Relaxed crystal structures

Nb3WTe6Se2 (Imm2), relaxed in vdW-DF3-opt2:
{"group": "Imm2", "cell": {"a": 3.59, "b": 26.428, "c": 6.211}, "sites": [["Nb", "2a", 0, 0, 0], ["Nb", "4d", 0, 0.249, 0.0228], ["W", "2b", 0, 0.5, 0.043], ["Te", "4d", 0, 0.1801, 0.3587], ["Te", "4d", 0, 0.3214, 0.3538], ["Te", "4d", 0, 0.4336, 0.6963], ["Se", "4d", 0, 0.0626, 0.6816]]}

YTe2Se (Cmcm), relaxed in vdW-DF3-opt2:
{"group": "Cmcm", "cell": {"a": 4.241, "b": 24.667, "c": 4.23}, "sites": [["Y", "4c", 0, 0.1785, 0.25], ["Te", "4c", 0, 0.9256, 0.25], ["Te", "4c", 0, 0.5745, 0.25], ["Se", "4c", 0, 0.2947, 0.25]]}

CuTeSe (P3m1), relaxed in vdW-DF3-opt2:
{"group": "P3m1", "cell": {"a": 3.833, "c": 4.906}, "sites": [["Cu", "1a", 0, 0, 0], ["Te", "1b", "1/3", "2/3", 0.3036], ["Se", "1c", "2/3", "1/3", 0.7485]]}

YTe3Se (P4/nmm), relaxed in vdW-DF3-opt2:
{"group": "P4/nmm", "origin": 1, "cell": {"a": 4.242, "c": 16.732}, "sites": [["Te", "2a", 0, 0, 0], ["Te", "4f", 0, 0, 0.2408], ["Y", "2c", 0, 0.5, 0.3952], ["Se", "2c", 0, 0.5, 0.566]]}

YTe3Se (P4/nmm), relaxed in vdW-DF3-opt2:
{"group": "P4/nmm", "origin": 1, "cell": {"a": 4.221, "c": 16.29}, "sites": [["Te", "2c", 0, 0.5, 0.0205], ["Te", "4f", 0, 0, 0.2336], ["Y", "2c", 0, 0.5, 0.3913], ["Se", "2c", 0, 0.5, 0.5677]]}

SrY2Te8Se2 (P-4m2), relaxed in vdW-DF3-opt2:
{"group": "P-4m2", "cell": {"a": 4.327, "c": 20.935}, "sites": [["Sr", "1a", 0, 0, 0], ["Te", "2g", 0, 0.5, 0.1228], ["Te", "2g", 0, 0.5, 0.8772], ["Te", "2e", 0, 0, 0.2953], ["Te", "2f", 0.5, 0.5, 0.2957], ["Y", "2g", 0, 0.5, 0.4168], ["Se", "2g", 0, 0.5, 0.5525]]}

CaY2Te8Se2 (P-4m2), relaxed in vdW-DF3-opt2:
{"group": "P-4m2", "cell": {"a": 4.32, "c": 20.669}, "sites": [["Ca", "1a", 0, 0, 0], ["Te", "2g", 0, 0.5, 0.116], ["Te", "2g", 0, 0.5, 0.8839], ["Te", "2e", 0, 0, 0.2925], ["Te", "2f", 0.5, 0.5, 0.2929], ["Y", "2g", 0, 0.5, 0.4161], ["Se", "2g", 0, 0.5, 0.5533]]}

CaNd2Te8Se2 (P-4m2), relaxed in vdW-DF3-opt2:
{"group": "P-4m2", "cell": {"a": 4.342, "c": 20.89}, "sites": [["Ca", "1a", 0, 0, 0], ["Te", "2g", 0, 0.5, 0.1144], ["Te", "2g", 0, 0.5, 0.8856], ["Te", "2e", 0, 0, 0.2882], ["Te", "2f", 0.5, 0.5, 0.2885], ["Nd", "2g", 0, 0.5, 0.4134], ["Se", "2g", 0, 0.5, 0.5554]]}

CaNd2Te8Se2 (P-4m2), relaxed in r2SCAN+D3:
{"group": "P-4m2", "cell": {"a": 4.33, "c": 21.11}, "sites": [["Ca", "1a", 0, 0, 0], ["Te", "2g", 0, 0.5, 0.1132], ["Te", "2g", 0, 0.5, 0.8868], ["Te", "2e", 0, 0, 0.2893], ["Te", "2f", 0.5, 0.5, 0.2896], ["Nd", "2g", 0, 0.5, 0.414], ["Se", "2g", 0, 0.5, 0.5545]]}

LiNd2Te8Se2 (P-4m2), relaxed in vdW-DF3-opt2:
{"group": "P-4m2", "cell": {"a": 4.302, "c": 20.641}, "sites": [["Li", "1a", 0, 0, 0], ["Te", "2g", 0, 0.5, 0.1059], ["Te", "2g", 0, 0.5, 0.8964], ["Te", "2e", 0, 0, 0.2845], ["Te", "2f", 0.5, 0.5, 0.2845], ["Nd", "2g", 0, 0.5, 0.4118], ["Se", "2g", 0, 0.5, 0.5561]]}

Li3Nd2Te12Se2 (P-4m2), relaxed in vdW-DF3-opt2:
{"group": "P-4m2", "cell": {"a": 4.342, "c": 29.091}, "sites": [["Li", "1a", 0, 0, 0], ["Li", "2f", 0.5, 0.5, 0.1485], ["Te", "2g", 0, 0.5, 0.0737], ["Te", "2g", 0, 0.5, 0.9265], ["Te", "2g", 0, 0.5, 0.2215], ["Te", "2g", 0, 0.5, 0.7796], ["Te", "2e", 0, 0, 0.3477], ["Te", "2f", 0.5, 0.5, 0.3477], ["Nd", "2g", 0, 0.5, 0.4378], ["Se", "2g", 0, 0.5, 0.5397]]}

LiNdTe5Se (Pmmn), relaxed in vdW-DF3-opt2:
{"group": "Pmmn", "origin": 1, "cell": {"a": 4.352, "b": 4.303, "c": 24.93}, "sites": [["Li", "2a", 0, 0, 0.0888], ["Te", "2b", 0, 0.5, -0.0001], ["Te", "2b", 0, 0.5, 0.1732], ["Te", "2b", 0, 0.5, 0.8278], ["Te", "2a", 0, 0, 0.3219], ["Te", "2a", 0, 0, 0.6781], ["Nd", "2b", 0, 0.5, 0.4273], ["Se", "2b", 0, 0.5, 0.5464]]}

LiNdTe5Se (P21/m), relaxed in vdW-DF3-opt2:
{"group": "P2_1/m", "cell": {"a": 8.571, "b": 4.265, "c": 25.493, "beta": 92.03}, "sites": [["Te", "2e", 0.1157, 0.25, 0.0706], ["Li", "2e", 0.3555, 0.75, 0.0692], ["Te", "2e", 0.6065, 0.25, 0.0394], ["Te", "2e", 0.8516, 0.75, 0.0586], ["Li", "2e", 0.0935, 0.25, 0.1853], ["Te", "2e", 0.3493, 0.75, 0.1768], ["Te", "2e", 0.5902, 0.25, 0.1852], ["Te", "2e", 0.8465, 0.75, 0.176], ["Te", "2e", 0.1071, 0.75, 0.3246], ["Te", "2e", 0.3572, 0.25, 0.3251], ["Te", "2e", 0.6067, 0.75, 0.3253], ["Te", "2e", 0.8569, 0.25, 0.3254], ["Nd", "2e", 0.1174, 0.25, 0.4282], ["Nd", "2e", 0.6176, 0.25, 0.4283], ["Se", "2e", 0.1292, 0.25, 0.5454], ["Se", "2e", 0.6303, 0.25, 0.5454]]}

LiNdTe5Se (P21/m), relaxed in vdW-DF3-opt2:
{"group": "P2_1/m", "cell": {"a": 4.347, "b": 4.294, "c": 25.174, "beta": 95.39}, "sites": [["Te", "2e", 0.26, 0.75, 0.0083], ["Li", "2e", 0.0528, 0.25, 0.0933], ["Te", "2e", 0.0791, 0.75, 0.178], ["Te", "2e", 0.5781, 0.25, 0.1732], ["Te", "2e", 0.1549, 0.25, 0.3228], ["Te", "2e", 0.655, 0.75, 0.323], ["Nd", "2e", 0.2112, 0.75, 0.4276], ["Se", "2e", 0.2747, 0.75, 0.5461]]}
